Relaxed point defects in Ca2SbScO6 (P21/c)

Each is one defect in a periodic cell, named by the atoms that it adds and removes. Nearby atoms may have rearranged, and its site needn't be the most stable one. Unless it was free, the lattice is the bulk crystal's, which may come from another functional.

One Sc vacancy (Ca40O120Sb20Sc19, charge -3), relaxed in r2SCAN:
199
Lattice="10.9809 -5.6433 7.8528 10.9807 -5.6433 -7.8536 5.4905 11.2866 7.853" pbc="T T T"
Ca 13.418 -5.973 -5.753
Ca 11.031 -3.39 -5.542
O 12.8 -4.388 -4.285
O 12.156 -1.69 -4.268
Sb 8.203 -2.775 -3.914
Sb 13.794 -2.787 -3.928
O 9.77 -3.827 -3.551
O 14.82 -6.86 -3.532
Ca 13.621 -5.389 -2.148
O 18.667 -8.653 -2.026
Ca 16.387 -8.155 -1.954
O 7.665 -2.955 -2.004
O 13.291 -2.971 -1.997
Ca 10.986 -2.673 -1.993
Ca 5.396 -2.525 -1.964
O 17.006 -5.817 -1.91
Ca 16.401 -2.516 -1.931
O 11.482 -0.226 -1.904
Ca 8.294 0.288 -1.945
Ca 13.774 0.27 -1.939
O 11.442 -5.725 -1.804
O 14.9 4.472 -0.484
O 14.847 -6.717 -0.417
O 15.454 -3.973 -0.356
O 3.919 -1.145 -0.445
O 9.359 -1.103 -0.366
O 14.889 -1.098 -0.355
O 9.902 1.622 -0.399
O 15.398 1.626 -0.419
O 9.913 -3.971 -0.336
Sc 19.239 -8.491 0.014
Sb 10.981 -5.635 0.047
Sb 16.458 -5.641 -0.014
Sc 8.223 -2.826 -0.01
Sc 13.74 -2.844 0.016
Sb 5.456 0.005 0.018
Sb 10.969 -0.022 -0.007
Sb 16.483 0.022 0.006
Sc 13.712 2.844 -0.017
O 17.514 -7.284 0.385
O 18.075 -4.538 0.38
O 6.543 -1.604 0.433
O 12.054 -1.626 0.418
O 17.549 -1.621 0.398
O 7.057 1.13 0.403
O 12.563 1.099 0.354
O 18.093 1.104 0.365
O 11.998 3.974 0.355
O 12.552 -4.472 0.483
O 16.009 5.726 1.803
O 15.946 -5.458 1.9
O 21.422 -5.431 1.904
Ca 16.551 -3.112 1.947
Ca 8.153 -0.294 1.947
Ca 13.678 -0.269 1.938
Ca 19.158 -0.288 1.944
O 4.889 0.19 1.904
O 10.443 0.17 1.902
O 15.97 0.226 1.903
Ca 11.05 2.517 1.93
O 10.446 5.818 1.91
O 19.715 -8.29 2.015
Ca 13.658 -5.928 1.967
Ca 19.148 -5.942 1.958
Ca 11.035 -3.1 1.954
O 8.748 -2.625 2.033
O 14.276 -2.612 2.04
O 19.75 -2.636 2.02
Ca 5.567 2.532 1.967
Ca 16.465 2.674 1.992
O 8.766 3.013 2.024
O 14.16 2.971 1.996
O 3.331 3.098 2.02
Ca 13.831 5.389 2.148
O 17.577 -7.345 3.53
O 23.637 -4.454 3.515
O 12.671 -4.447 3.534
O 18.152 -4.447 3.511
O 6.643 -1.701 3.538
O 12.123 -1.715 3.541
O 17.616 -1.724 3.531
O 12.641 1.149 3.494
O 7.188 1.187 3.502
O 6.651 3.948 3.532
O 12.632 6.86 3.531
O 18.233 1.096 3.575
O 17.681 3.828 3.55
O 12.022 3.864 3.558
Sc 21.946 -5.663 3.925
Sc 10.981 -5.643 3.926
Sc 16.465 -5.632 3.93
Sb 8.229 -2.824 3.932
Sb 13.727 -2.811 3.931
Sb 19.216 -2.821 3.926
Sc 5.469 0.011 3.914
Sc 10.97 -0.013 3.93
Sc 16.487 0.02 3.927
Sc 21.968 -0.011 3.922
Sb 8.235 2.822 3.926
Sb 13.658 2.787 3.927
Sb 19.249 2.775 3.913
Sc 11.003 5.633 3.939
Sc 5.501 5.657 3.922
O 14.776 -6.821 4.331
O 20.199 -6.738 4.277
O 9.832 -3.93 4.31
O 15.318 -3.931 4.318
O 20.817 -3.919 4.321
O 9.294 -1.199 4.347
O 14.796 -1.189 4.337
O 20.281 -1.196 4.341
O 9.819 1.696 4.321
O 15.296 1.69 4.267
O 20.856 1.702 4.322
O 4.449 1.78 4.295
O 14.652 4.388 4.285
O 9.828 7.345 4.315
O 3.83 4.495 4.358
O 9.283 4.457 4.351
Ca 16.421 3.39 5.541
O 13.207 -2.98 5.837
O 18.682 -3.006 5.832
O 24.157 -3.031 5.812
O 13.14 2.547 5.833
O 7.705 2.631 5.829
O 18.718 2.647 5.837
Ca 14.034 5.973 5.753
O 7.723 8.269 5.82
O 11.533 -5.834 5.918
Ca 13.802 -5.334 5.916
Ca 10.913 -2.546 5.901
Ca 16.383 -2.528 5.901
Ca 21.881 -2.531 5.905
O 17.011 -0.211 5.948
Ca 8.306 0.278 5.898
Ca 13.803 0.27 5.893
Ca 19.285 0.299 5.894
Ca 24.775 0.285 5.885
Ca 10.904 3.112 5.886
O 11.583 5.454 5.949
Ca 8.318 5.938 5.906
Ca 5.436 8.744 5.899
O 16.988 -5.805 5.956
O 11.507 -0.215 5.957
O 22.487 -0.184 5.952
O 6.029 5.474 5.951
O 9.881 -4.054 7.348
O 15.399 -4.004 7.442
O 9.922 1.612 7.439
O 15.435 1.659 7.404
O 9.415 4.515 7.45
O 9.928 7.248 7.42
O 9.375 -1.118 7.468
O 14.874 -1.099 7.465
O 20.358 -1.104 7.471
O 20.919 1.641 7.467
O 14.836 4.569 7.522
Sb 16.468 0.028 7.838
Sc 13.76 2.823 7.805
Sc 19.194 2.848 7.838
Sb 11.016 5.639 7.835
Sc 13.692 -2.822 7.901
Sc 19.202 -2.81 7.854
Sb 10.985 -0.027 7.868
Sb 21.975 -0.001 7.866
Sc 8.25 2.811 7.851
Sc 8.248 8.47 7.863
O 12.616 -4.569 8.183
O 12.578 1.1 8.241
O 18.077 1.119 8.238
O 6.558 9.615 8.189
O 12.017 -1.658 8.302
O 17.53 -1.612 8.267
O 23.586 1.074 8.269
O 12.054 4.004 8.264
O 12.553 6.789 8.298
O 17.571 4.055 8.357
O 15.945 0.216 9.748
O 10.464 5.806 9.749
Ca 13.649 -0.269 9.813
Ca 19.147 -0.277 9.808
Ca 11.069 2.529 9.805
Ca 16.539 2.547 9.805
Ca 22.046 2.512 9.806
Ca 13.65 5.334 9.789
O 15.919 5.834 9.788
Ca 11.076 8.168 9.816
O 14.245 2.98 9.869
O 19.766 3.01 9.878
O 8.806 8.599 9.857
O 18.158 1.2 11.358
O 12.134 3.932 11.387
O 17.62 3.93 11.395
O 12.676 6.821 11.375
Sb 13.725 2.812 11.774
Sb 19.223 2.824 11.774
O 15.329 1.716 12.165
O 14.781 4.448 12.171
Sb 16.472 5.636 15.659
